Relaxed structures from a DFT study of Cl at the coincidence interface of Cu(111) with Al-terminated wurtzite AlN(0001)

They can include metastable forms and reference structures, such as a clean host or a free molecule. Learned potentials proposed many of the starting structures, and made any amorphous part.

A slab (Al36ClCu91N36), relaxed in r2SCAN with the first 31 atoms held:
164
Lattice="8.849 2.1896 0 -6.3207 6.5687 0 0 0 35.53" pbc="T T F"
Al -0.415 1.694 14.159
Al 2.531 2.423 14.184
Al 5.483 3.157 14.184
Al -2.521 3.886 14.184
Al 0.422 4.619 14.184
Al 3.371 5.346 14.184
Al -4.636 6.073 14.159
Al -1.685 6.801 14.184
Al 1.267 7.539 14.159
N 2.531 8.751 14.692
N -2.099 2.185 14.769
N 0.847 2.913 14.765
N 3.795 3.642 14.85
N 1.684 5.836 14.769
N 4.637 6.56 14.765
N -3.369 7.286 14.769
N -0.42 8.023 14.765
N -1.261 5.102 14.871
Cu 2.531 8.751 16.649
Cu 6.308 2.038 16.653
Cu -1.423 2.163 16.673
Cu 3.805 2.225 16.668
Cu 1.149 2.268 16.653
Cu -0.071 4.347 16.747
Cu 2.562 4.343 16.668
Cu -2.511 4.448 16.747
Cu 5.018 4.36 16.668
Cu 1.365 6.431 16.673
Cu -1.203 6.511 16.747
Cu 3.928 6.621 16.653
Cu -3.726 6.712 16.673
Al 0.844 2.911 6.504
Al 3.795 3.642 6.502
Al -1.262 5.102 6.501
Al 4.638 6.563 6.504
Al -0.417 8.021 6.504
Al 2.531 8.751 6.512
Al 6.746 4.372 6.877
Al 1.688 5.833 6.878
Al -3.369 7.29 6.877
N -0.398 1.691 7.237
N 2.526 2.446 7.23
N 5.466 3.141 7.23
N -2.531 3.906 7.23
N 0.409 4.601 7.229
N 3.394 5.339 7.229
N -4.647 6.059 7.237
N -1.662 6.799 7.23
N 1.261 7.555 7.236
Al -0.396 1.69 9.166
Al 2.526 2.448 9.156
Al 5.464 3.139 9.157
Al -2.532 3.908 9.156
Al 0.408 4.598 9.156
Al 3.396 5.338 9.156
Al -4.649 6.058 9.165
Al -1.66 6.799 9.156
Al 1.26 7.557 9.165
N 6.742 4.373 9.716
N 1.688 5.829 9.715
N -3.366 7.293 9.715
N 0.849 2.915 9.766
N 3.795 3.642 9.761
N -1.261 5.102 9.762
N 4.638 6.558 9.766
N -0.422 8.023 9.766
N 2.531 8.751 9.763
Al 0.849 2.914 11.678
Al 3.795 3.642 11.669
Al 6.743 4.375 11.658
Al -1.261 5.102 11.669
Al 1.686 5.829 11.658
Al 4.638 6.558 11.679
Al -3.365 7.291 11.658
Al -0.422 8.023 11.678
Al 2.531 8.751 11.676
N -0.423 1.702 12.238
N -4.625 6.076 12.237
N 1.264 7.528 12.237
N 2.539 2.424 12.262
N 5.478 3.163 12.262
N -2.521 3.887 12.264
N 0.421 4.618 12.264
N 3.369 5.339 12.262
N -1.684 6.801 12.264
Cu 5.043 1.447 18.732
Cu -0.018 1.454 18.685
Cu 2.502 1.493 18.714
Cu 3.798 3.644 18.736
Cu 6.309 3.596 18.713
Cu 1.27 3.664 18.732
Cu 2.583 5.842 18.712
Cu 5.079 5.82 18.73
Cu -5.038 5.852 18.686
Cu 1.282 8.003 18.685
Cu -1.27 3.621 18.766
Cu 0.031 5.835 18.766
Cu -2.537 5.855 18.765
Cu 1.266 0.721 20.78
Cu -2.525 2.899 20.805
Cu 0.009 2.906 20.802
Cu 2.532 2.915 20.801
Cu 5.059 2.911 20.804
Cu 7.592 2.907 20.781
Cu -3.788 5.097 20.801
Cu -1.258 5.1 20.81
Cu 1.282 5.105 20.805
Cu 3.803 5.1 20.802
Cu -2.53 7.298 20.805
Cu 0.006 7.296 20.797
Cu 2.538 7.293 20.78
Cu 2.532 8.749 22.848
Cu -1.262 2.176 22.863
Cu 1.271 2.177 22.855
Cu 3.795 2.181 22.865
Cu 6.324 2.182 22.857
Cu -2.522 4.364 22.869
Cu 0.007 4.367 22.861
Cu 2.535 4.369 22.866
Cu 5.06 4.372 22.873
Cu -3.791 6.56 22.855
Cu -1.261 6.559 22.863
Cu 1.27 6.561 22.856
Cu 3.795 6.56 22.856
Cu 0.006 1.452 24.919
Cu 2.53 1.451 24.927
Cu 5.056 1.452 24.924
Cu -1.252 3.636 24.933
Cu 1.27 3.637 24.925
Cu 3.793 3.638 24.93
Cu 6.315 3.636 24.933
Cu -5.055 5.836 24.92
Cu -2.529 5.834 24.922
Cu 0.002 5.831 24.919
Cu 2.532 5.831 24.922
Cu 5.057 5.843 24.936
Cu 1.266 8.024 24.916
Cu 1.271 0.721 27
Cu -2.528 2.906 26.965
Cu 0.019 2.896 27.006
Cu 2.527 2.897 27.002
Cu 5.039 2.896 27.009
Cu 7.588 2.911 26.967
Cu -3.794 5.118 27.006
Cu -1.27 5.097 26.965
Cu 1.261 5.095 26.969
Cu 3.794 5.092 26.97
Cu -2.535 7.291 26.999
Cu 0.001 7.289 26.968
Cu 2.53 7.284 26.969
Cu -1.282 2.173 29.011
Cu 6.335 2.176 29.015
Cu -2.517 4.35 29.011
Cu -0.006 4.375 29.013
Cu 2.526 4.402 28.995
Cu 5.064 4.382 29.013
Cu -1.23 6.537 28.991
Cu 3.786 6.544 29.015
Cu 1.265 6.555 29.017
Cu 2.498 8.723 28.994
Cu 1.216 2.201 29.078
Cu 3.84 2.204 29.08
Cu -3.79 6.499 29.076
Cl 2.53 1.444 30.891

A slab (Al36ClCu90N36, net moment 0.7 μB), relaxed in r2SCAN with the first 31 atoms held:
163
Lattice="8.849 2.1896 0 -6.3207 6.5687 0 0 0 35.53" pbc="T T F"
Al -0.415 1.694 14.159
Al 2.531 2.423 14.184
Al 5.483 3.157 14.184
Al -2.521 3.886 14.184
Al 0.422 4.619 14.184
Al 3.371 5.346 14.184
Al -4.636 6.073 14.159
Al -1.685 6.801 14.184
Al 1.267 7.539 14.159
N 2.531 8.751 14.692
N -2.099 2.185 14.769
N 0.847 2.913 14.765
N 3.795 3.642 14.85
N 1.684 5.836 14.769
N 4.637 6.56 14.765
N -3.369 7.286 14.769
N -0.42 8.023 14.765
N -1.261 5.102 14.871
Cu 2.531 8.751 16.649
Cu 6.308 2.038 16.653
Cu -1.423 2.163 16.673
Cu 3.805 2.225 16.668
Cu 1.149 2.268 16.653
Cu -0.071 4.347 16.747
Cu 2.562 4.343 16.668
Cu -2.511 4.448 16.747
Cu 5.018 4.36 16.668
Cu 1.365 6.431 16.673
Cu -1.203 6.511 16.747
Cu 3.928 6.621 16.653
Cu -3.726 6.712 16.673
Cl -6.222 6.585 4.414
Al -2.116 2.281 6.514
Al 3.758 3.728 6.493
Al 0.007 0.003 6.559
Al 0.813 3.003 6.58
Al -1.248 5.002 6.581
Al 1.69 5.744 6.568
Al 4.682 6.501 6.625
Al -3.389 7.284 6.959
Al -0.401 8.03 6.961
N -0.422 1.708 7.171
N 2.52 2.452 7.183
N 5.465 3.19 7.16
N -4.649 6.035 7.21
N -1.673 6.762 7.168
N 1.302 7.503 7.175
N 0.407 4.642 7.345
N 3.371 5.369 7.287
N -2.522 3.902 7.356
Al -0.424 1.704 9.109
Al 2.518 2.464 9.147
Al 5.472 3.202 9.129
Al 1.308 7.511 9.144
Al -2.525 3.884 9.217
Al 0.422 4.618 9.21
Al 3.372 5.35 9.174
Al -4.656 6.038 9.165
Al -1.672 6.76 9.182
N -0.414 8.027 9.646
N 8.847 2.19 9.724
N 3.796 3.642 9.748
N -3.371 7.292 9.663
N 0.842 2.903 9.755
N 6.751 4.362 9.758
N -1.26 5.099 9.802
N 1.693 5.831 9.782
N 4.633 6.556 9.788
Al 5.903 1.46 11.647
Al 8.849 2.189 11.659
Al 0.845 2.908 11.675
Al 3.796 3.642 11.666
Al 6.748 4.37 11.675
Al -1.261 5.1 11.696
Al 1.689 5.831 11.688
Al 4.635 6.557 11.693
Al -3.37 7.293 11.652
N -0.418 1.698 12.239
N 2.538 2.423 12.246
N 5.477 3.154 12.247
N -4.629 6.081 12.223
N -1.682 6.813 12.237
N 1.258 7.539 12.223
N -2.523 3.885 12.268
N 0.422 4.612 12.268
N 3.372 5.334 12.269
Cu 5.04 1.443 18.731
Cu -0.021 1.451 18.684
Cu 2.498 1.49 18.713
Cu 3.794 3.642 18.737
Cu 6.307 3.593 18.713
Cu 1.269 3.663 18.729
Cu 2.581 5.84 18.713
Cu 5.077 5.817 18.73
Cu -5.041 5.851 18.685
Cu 1.279 8 18.685
Cu -1.273 3.618 18.764
Cu 0.028 5.833 18.764
Cu -2.539 5.852 18.765
Cu 1.258 0.716 20.782
Cu -2.53 2.892 20.804
Cu 0.004 2.901 20.797
Cu 2.526 2.909 20.802
Cu 5.053 2.902 20.802
Cu 7.587 2.899 20.781
Cu -3.797 5.093 20.797
Cu -1.263 5.094 20.809
Cu 1.277 5.1 20.804
Cu 3.797 5.095 20.803
Cu -2.539 7.292 20.805
Cu 0.001 7.29 20.796
Cu 2.533 7.288 20.782
Cu -1.266 2.168 22.856
Cu 1.259 2.171 22.858
Cu 3.786 2.174 22.867
Cu 6.319 2.173 22.859
Cu -2.533 4.359 22.86
Cu -0.001 4.362 22.858
Cu 2.527 4.363 22.867
Cu 5.053 4.36 22.867
Cu -3.803 6.551 22.857
Cu -1.27 6.553 22.859
Cu 1.263 6.557 22.856
Cu 3.788 6.554 22.859
Cu 2.524 8.742 22.856
Cu -0.008 1.439 24.931
Cu 2.513 1.438 24.922
Cu 5.048 1.441 24.922
Cu -1.269 3.63 24.916
Cu 1.255 3.633 24.923
Cu 3.785 3.632 24.929
Cu 6.32 3.628 24.923
Cu -5.068 5.823 24.931
Cu -2.54 5.821 24.915
Cu -0.008 5.826 24.916
Cu 2.521 5.83 24.924
Cu 5.05 5.822 24.924
Cu 1.26 8.013 24.93
Cu 1.232 0.696 27.016
Cu -2.539 2.893 26.968
Cu -0.01 2.889 26.979
Cu 2.518 2.893 26.973
Cu 5.048 2.9 26.973
Cu 7.594 2.885 27.017
Cu -3.813 5.089 26.979
Cu -1.276 5.087 26.964
Cu 1.255 5.089 26.967
Cu 3.776 5.087 26.974
Cu -2.544 7.277 26.966
Cu -0.004 7.281 26.978
Cu 2.517 7.299 27.016
Cu -1.287 2.19 28.989
Cu 1.263 2.188 28.993
Cu 3.772 2.165 29.02
Cu 6.285 2.166 28.992
Cu 5.049 4.349 29.02
Cu -2.543 4.362 29.016
Cu -0.016 4.351 29.017
Cu 2.52 4.363 29.02
Cu -3.779 6.544 28.989
Cu -1.269 6.545 29.016
Cu 1.238 6.524 28.99
Cu 3.793 6.525 28.992

A slab (Al36ClCu91N36), relaxed in r2SCAN with the first 31 atoms held:
164
Lattice="8.849 2.1896 0 -6.3207 6.5687 0 0 0 35.53" pbc="T T F"
Al -0.415 1.694 14.159
Al 2.531 2.423 14.184
Al 5.483 3.157 14.184
Al -2.521 3.886 14.184
Al 0.422 4.619 14.184
Al 3.371 5.346 14.184
Al -4.636 6.073 14.159
Al -1.685 6.801 14.184
Al 1.267 7.539 14.159
N 2.531 8.751 14.692
N -2.099 2.185 14.769
N 0.847 2.913 14.765
N 3.795 3.642 14.85
N 1.684 5.836 14.769
N 4.637 6.56 14.765
N -3.369 7.286 14.769
N -0.42 8.023 14.765
N -1.261 5.102 14.871
Cu 2.531 8.751 16.649
Cu 6.308 2.038 16.653
Cu -1.423 2.163 16.673
Cu 3.805 2.225 16.668
Cu 1.149 2.268 16.653
Cu -0.071 4.347 16.747
Cu 2.562 4.343 16.668
Cu -2.511 4.448 16.747
Cu 5.018 4.36 16.668
Cu 1.365 6.431 16.673
Cu -1.203 6.511 16.747
Cu 3.928 6.621 16.653
Cu -3.726 6.712 16.673
Al 0.844 2.912 6.503
Al 3.795 3.644 6.501
Al -1.26 5.102 6.5
Al 4.636 6.563 6.503
Al -0.416 8.02 6.503
Al 2.53 8.75 6.512
Al 6.747 4.372 6.875
Al 1.688 5.833 6.878
Al -3.37 7.29 6.874
N -0.397 1.691 7.234
N 2.526 2.446 7.227
N 5.466 3.141 7.226
N -2.531 3.906 7.227
N 0.409 4.601 7.231
N 3.393 5.34 7.231
N -4.648 6.059 7.236
N -1.662 6.799 7.227
N 1.261 7.555 7.239
Al -0.396 1.69 9.164
Al 2.526 2.448 9.155
Al 5.464 3.14 9.155
Al -2.532 3.908 9.155
Al 0.408 4.598 9.157
Al 3.396 5.338 9.158
Al -4.649 6.058 9.165
Al -1.66 6.799 9.155
Al 1.26 7.557 9.167
N 6.742 4.373 9.714
N 1.688 5.829 9.717
N -3.366 7.293 9.715
N 0.849 2.914 9.765
N 3.795 3.642 9.761
N -1.262 5.102 9.761
N 4.638 6.558 9.766
N -0.422 8.023 9.765
N 2.531 8.751 9.763
Al 0.849 2.914 11.678
Al 3.795 3.642 11.669
Al 6.743 4.375 11.657
Al -1.262 5.102 11.669
Al 1.686 5.829 11.659
Al 4.638 6.558 11.679
Al -3.365 7.291 11.658
Al -0.422 8.023 11.678
Al 2.531 8.751 11.677
N -0.423 1.702 12.238
N -4.625 6.076 12.238
N 1.264 7.528 12.238
N 2.539 2.424 12.262
N 5.478 3.163 12.262
N -2.521 3.887 12.264
N 0.421 4.618 12.264
N 3.369 5.339 12.262
N -1.684 6.8 12.264
Cu 5.04 1.443 18.731
Cu -0.021 1.451 18.684
Cu 2.499 1.489 18.713
Cu 3.795 3.64 18.738
Cu 6.306 3.594 18.713
Cu 1.269 3.662 18.731
Cu 2.578 5.84 18.714
Cu 5.077 5.818 18.731
Cu -5.043 5.85 18.685
Cu 1.278 7.999 18.686
Cu -1.274 3.618 18.766
Cu 0.028 5.832 18.765
Cu -2.541 5.853 18.765
Cu 1.26 0.716 20.78
Cu -2.531 2.893 20.807
Cu 0.004 2.901 20.797
Cu 2.527 2.909 20.803
Cu 5.055 2.902 20.804
Cu 7.587 2.901 20.779
Cu -3.796 5.093 20.8
Cu -1.265 5.096 20.81
Cu 1.274 5.098 20.808
Cu 3.796 5.095 20.799
Cu -2.535 7.293 20.806
Cu 0 7.289 20.798
Cu 2.532 7.288 20.782
Cu 2.524 8.741 22.847
Cu -1.267 2.168 22.855
Cu 1.261 2.169 22.855
Cu 3.788 2.173 22.868
Cu 6.32 2.171 22.858
Cu -2.534 4.359 22.865
Cu -0.004 4.359 22.862
Cu 2.527 4.362 22.867
Cu 5.049 4.36 22.867
Cu -3.799 6.554 22.856
Cu -1.269 6.552 22.869
Cu 1.262 6.553 22.859
Cu 3.787 6.55 22.858
Cu -0.008 1.442 24.916
Cu 2.519 1.449 24.928
Cu 5.053 1.45 24.927
Cu -1.278 3.626 24.926
Cu 1.258 3.632 24.923
Cu 3.784 3.634 24.937
Cu 6.311 3.632 24.922
Cu -5.065 5.82 24.918
Cu -2.545 5.82 24.923
Cu -0.003 5.815 24.923
Cu 2.523 5.822 24.93
Cu 5.046 5.82 24.931
Cu 1.264 8.009 24.923
Cu 1.252 0.708 26.967
Cu -2.553 2.89 26.999
Cu -0.013 2.894 26.968
Cu 2.519 2.909 27.001
Cu 5.045 2.91 26.999
Cu 7.577 2.894 26.967
Cu -3.818 5.077 26.996
Cu -1.277 5.086 26.961
Cu 1.266 5.078 26.996
Cu 3.78 5.085 27.012
Cu -2.539 7.275 26.964
Cu -0.011 7.274 26.963
Cu 2.528 7.266 26.998
Cu 3.783 2.127 29.001
Cu -1.262 2.159 29.01
Cu 1.242 2.153 29.012
Cu 6.321 2.155 29.011
Cu -0.025 4.348 29.009
Cu -2.51 4.374 28.999
Cu -1.275 6.543 29.01
Cu -3.802 6.556 29.011
Cu 1.22 6.559 29
Cu 2.514 8.746 29.011
Cu 2.477 4.33 29.079
Cu 5.083 4.331 29.079
Cu 3.782 6.587 29.079
Cl 3.775 5.08 30.908

A slab (Al36ClCu91N36, net moment 0.7 μB), relaxed in r2SCAN with the first 31 atoms held:
164
Lattice="8.849 2.1896 0 -6.3207 6.5687 0 0 0 35.53" pbc="T T F"
Al -0.415 1.694 14.159
Al 2.531 2.423 14.184
Al 5.483 3.157 14.184
Al -2.521 3.886 14.184
Al 0.422 4.619 14.184
Al 3.371 5.346 14.184
Al -4.636 6.073 14.159
Al -1.685 6.801 14.184
Al 1.267 7.539 14.159
N 2.531 8.751 14.692
N -2.099 2.185 14.769
N 0.847 2.913 14.765
N 3.795 3.642 14.85
N 1.684 5.836 14.769
N 4.637 6.56 14.765
N -3.369 7.286 14.769
N -0.42 8.023 14.765
N -1.261 5.102 14.871
Cu 2.531 8.751 16.649
Cu 6.308 2.038 16.653
Cu -1.423 2.163 16.673
Cu 3.805 2.225 16.668
Cu 1.149 2.268 16.653
Cu -0.071 4.347 16.747
Cu 2.562 4.343 16.668
Cu -2.511 4.448 16.747
Cu 5.018 4.36 16.668
Cu 1.365 6.431 16.673
Cu -1.203 6.511 16.747
Cu 3.928 6.621 16.653
Cu -3.726 6.712 16.673
Cl -0.031 0.064 4.428
Al 3.772 3.732 6.452
Al -1.239 5.005 6.522
Al -2.08 2.284 6.585
Al 0.776 2.99 6.583
Al 1.696 5.753 6.615
Al 4.666 6.488 6.613
Al 2.528 8.754 6.574
Al -3.389 7.288 6.949
Al -0.402 8.028 6.954
N 2.509 2.461 7.148
N 5.482 3.197 7.149
N -0.417 1.685 7.223
N -4.649 6.031 7.193
N -1.674 6.766 7.167
N 1.299 7.502 7.196
N -2.524 3.916 7.337
N 0.406 4.641 7.336
N 3.371 5.354 7.302
Al -0.419 1.697 9.142
Al 2.516 2.469 9.127
Al 5.473 3.202 9.128
Al -2.524 3.89 9.205
Al 0.419 4.618 9.204
Al 3.372 5.346 9.182
Al -4.656 6.036 9.157
Al -1.673 6.761 9.17
Al 1.304 7.511 9.159
N 5.903 1.46 9.65
N 3.796 3.636 9.746
N -3.374 7.296 9.651
N 2.531 8.751 9.737
N 0.845 2.906 9.757
N 6.748 4.367 9.757
N -1.262 5.101 9.798
N 1.691 5.828 9.784
N 4.635 6.556 9.785
Al 5.901 1.46 11.648
Al -3.37 7.295 11.647
Al 0.847 2.91 11.677
Al 3.795 3.64 11.665
Al 6.747 4.372 11.676
Al -1.262 5.101 11.693
Al 1.687 5.829 11.69
Al 4.636 6.557 11.691
Al 2.53 8.754 11.667
N -0.419 1.698 12.236
N 2.539 2.422 12.247
N 5.477 3.155 12.247
N -4.626 6.081 12.225
N -1.684 6.814 12.236
N 1.256 7.538 12.224
N -2.523 3.886 12.269
N 0.42 4.612 12.269
N 3.373 5.333 12.267
Cu 5.04 1.444 18.731
Cu -0.02 1.452 18.685
Cu 2.5 1.491 18.713
Cu 3.796 3.642 18.737
Cu 6.307 3.594 18.712
Cu 1.271 3.663 18.73
Cu 2.581 5.84 18.712
Cu 5.077 5.817 18.73
Cu -5.041 5.851 18.685
Cu 1.279 8 18.685
Cu -1.272 3.618 18.765
Cu 0.029 5.833 18.765
Cu -2.539 5.853 18.765
Cu 1.262 0.718 20.781
Cu -2.528 2.895 20.805
Cu 0.007 2.903 20.798
Cu 2.529 2.911 20.802
Cu 5.056 2.904 20.802
Cu 7.589 2.902 20.78
Cu -3.795 5.094 20.798
Cu -1.261 5.096 20.809
Cu 1.278 5.101 20.805
Cu 3.798 5.097 20.802
Cu -2.535 7.294 20.806
Cu 0.003 7.292 20.797
Cu 2.534 7.29 20.78
Cu 2.527 8.743 22.848
Cu -1.264 2.171 22.856
Cu 1.264 2.171 22.857
Cu 3.79 2.175 22.867
Cu 6.32 2.176 22.858
Cu -2.531 4.361 22.862
Cu 0.001 4.362 22.862
Cu 2.529 4.363 22.867
Cu 5.054 4.362 22.867
Cu -3.796 6.553 22.857
Cu -1.266 6.554 22.863
Cu 1.264 6.555 22.857
Cu 3.789 6.553 22.858
Cu -0.004 1.445 24.921
Cu 2.524 1.445 24.925
Cu 5.053 1.447 24.925
Cu -1.268 3.635 24.923
Cu 1.26 3.634 24.926
Cu 3.788 3.636 24.932
Cu 6.317 3.636 24.925
Cu -5.062 5.826 24.921
Cu -2.534 5.825 24.923
Cu -0.004 5.826 24.923
Cu 2.524 5.826 24.925
Cu 5.051 5.826 24.926
Cu 1.261 8.016 24.92
Cu 1.257 0.71 26.981
Cu -2.535 2.901 26.982
Cu -0.007 2.9 26.981
Cu 2.521 2.9 26.984
Cu 5.051 2.9 26.984
Cu 7.579 2.9 26.981
Cu -3.801 5.09 26.981
Cu -1.272 5.09 26.98
Cu 1.256 5.09 26.981
Cu 3.784 5.09 26.984
Cu -2.535 7.28 26.982
Cu -0.006 7.28 26.981
Cu 2.52 7.279 26.981
Cu -1.27 2.169 29.023
Cu 1.258 2.168 29.024
Cu 3.786 2.169 29.024
Cu 6.315 2.17 29.024
Cu -2.535 4.359 29.022
Cu -0.007 4.358 29.022
Cu 2.521 4.359 29.024
Cu 5.05 4.359 29.024
Cu -3.799 6.548 29.023
Cu -1.27 6.548 29.022
Cu 1.257 6.548 29.023
Cu 3.785 6.549 29.024
Cu 2.522 8.738 29.024

A slab (Al36ClCu91N36, net moment 0.6 μB), relaxed in r2SCAN with the first 31 atoms held:
164
Lattice="8.849 2.1896 0 -6.3207 6.5687 0 0 0 35.53" pbc="T T F"
Al -0.415 1.694 14.159
Al 2.531 2.423 14.184
Al 5.483 3.157 14.184
Al -2.521 3.886 14.184
Al 0.422 4.619 14.184
Al 3.371 5.346 14.184
Al -4.636 6.073 14.159
Al -1.685 6.801 14.184
Al 1.267 7.539 14.159
N 2.531 8.751 14.692
N -2.099 2.185 14.769
N 0.847 2.913 14.765
N 3.795 3.642 14.85
N 1.684 5.836 14.769
N 4.637 6.56 14.765
N -3.369 7.286 14.769
N -0.42 8.023 14.765
N -1.261 5.102 14.871
Cu 2.531 8.751 16.649
Cu 6.308 2.038 16.653
Cu -1.423 2.163 16.673
Cu 3.805 2.225 16.668
Cu 1.149 2.268 16.653
Cu -0.071 4.347 16.747
Cu 2.562 4.343 16.668
Cu -2.511 4.448 16.747
Cu 5.018 4.36 16.668
Cu 1.365 6.431 16.673
Cu -1.203 6.511 16.747
Cu 3.928 6.621 16.653
Cu -3.726 6.712 16.673
Cl 0.635 1.397 4.724
Al 5.802 1.488 6.497
Al 3.837 3.582 6.499
Al -4.143 4.407 6.5
Al -1.366 5.13 6.496
Al -3.247 7.258 6.554
Al 0.056 0.074 6.668
Al 0.848 2.818 6.658
Al 1.701 5.831 6.909
Al 6.717 4.383 7.125
N 0.394 4.571 7.07
N 1.266 7.592 7.076
N 2.542 2.4 7.199
N 3.424 5.333 7.156
N -4.608 6.095 7.205
N 5.462 3.138 7.327
N -2.531 3.914 7.327
N -1.611 6.787 7.323
N -0.428 1.703 7.367
Al 2.545 2.416 9.126
Al 0.388 4.589 9.111
Al 3.416 5.334 9.115
Al -4.615 6.078 9.134
Al 1.25 7.578 9.121
Al 5.446 3.127 9.227
Al -2.54 3.931 9.227
Al -1.664 6.802 9.185
Al -0.397 1.693 9.269
N 1.68 5.833 9.597
N 0.869 2.929 9.745
N 6.729 4.379 9.736
N 2.542 8.731 9.741
N 3.773 3.645 9.759
N -1.243 5.101 9.779
N 4.619 6.57 9.763
N -3.36 7.293 9.751
N -0.406 8.017 9.783
Al 1.685 5.829 11.63
Al 0.862 2.921 11.677
Al 3.784 3.643 11.671
Al 6.737 4.378 11.685
Al -1.253 5.104 11.684
Al 4.628 6.564 11.682
Al -3.364 7.291 11.673
Al -0.416 8.018 11.694
Al 2.539 8.739 11.675
N -0.416 1.7 12.208
N 0.432 4.621 12.248
N 3.36 5.342 12.241
N -4.625 6.076 12.238
N 1.271 7.52 12.222
N 2.539 2.425 12.262
N 5.472 3.162 12.252
N -2.526 3.892 12.254
N -1.68 6.8 12.264
Cu 5.039 1.443 18.73
Cu -0.021 1.451 18.684
Cu 2.499 1.49 18.713
Cu 3.795 3.641 18.737
Cu 6.307 3.593 18.711
Cu 1.27 3.663 18.73
Cu 2.581 5.839 18.712
Cu 5.077 5.817 18.729
Cu -5.042 5.851 18.684
Cu 1.279 7.999 18.684
Cu -1.273 3.617 18.764
Cu 0.029 5.833 18.765
Cu -2.54 5.852 18.765
Cu 1.261 0.716 20.781
Cu -2.53 2.893 20.804
Cu 0.006 2.902 20.797
Cu 2.528 2.909 20.802
Cu 5.055 2.903 20.801
Cu 7.587 2.901 20.779
Cu -3.796 5.092 20.797
Cu -1.263 5.095 20.809
Cu 1.277 5.099 20.805
Cu 3.797 5.096 20.802
Cu -2.536 7.293 20.805
Cu 0.001 7.291 20.797
Cu 2.532 7.288 20.78
Cu 2.525 8.741 22.848
Cu -1.266 2.17 22.856
Cu 1.263 2.17 22.857
Cu 3.789 2.173 22.867
Cu 6.318 2.174 22.858
Cu -2.532 4.36 22.862
Cu 0 4.36 22.862
Cu 2.527 4.361 22.866
Cu 5.052 4.36 22.866
Cu -3.798 6.551 22.856
Cu -1.268 6.552 22.863
Cu 1.262 6.553 22.857
Cu 3.787 6.552 22.858
Cu -0.006 1.443 24.921
Cu 2.522 1.443 24.925
Cu 5.051 1.445 24.925
Cu -1.27 3.633 24.923
Cu 1.258 3.632 24.926
Cu 3.786 3.634 24.932
Cu 6.315 3.634 24.925
Cu -5.065 5.824 24.921
Cu -2.536 5.823 24.923
Cu -0.006 5.824 24.923
Cu 2.521 5.824 24.925
Cu 5.049 5.824 24.926
Cu 1.259 8.014 24.92
Cu 1.254 0.708 26.981
Cu -2.538 2.898 26.981
Cu -0.009 2.897 26.981
Cu 2.519 2.897 26.984
Cu 5.048 2.898 26.984
Cu 7.576 2.897 26.981
Cu -3.803 5.088 26.981
Cu -1.274 5.088 26.979
Cu 1.254 5.087 26.981
Cu 3.782 5.088 26.984
Cu -2.538 7.277 26.981
Cu -0.009 7.277 26.981
Cu 2.518 7.277 26.981
Cu -1.273 2.167 29.022
Cu 1.255 2.166 29.024
Cu 3.784 2.166 29.024
Cu 6.313 2.167 29.024
Cu -2.538 4.357 29.022
Cu -0.01 4.356 29.022
Cu 2.519 4.356 29.024
Cu 5.048 4.357 29.024
Cu -3.801 6.546 29.023
Cu -1.273 6.546 29.022
Cu 1.255 6.546 29.023
Cu 3.783 6.546 29.024
Cu 2.52 8.735 29.023
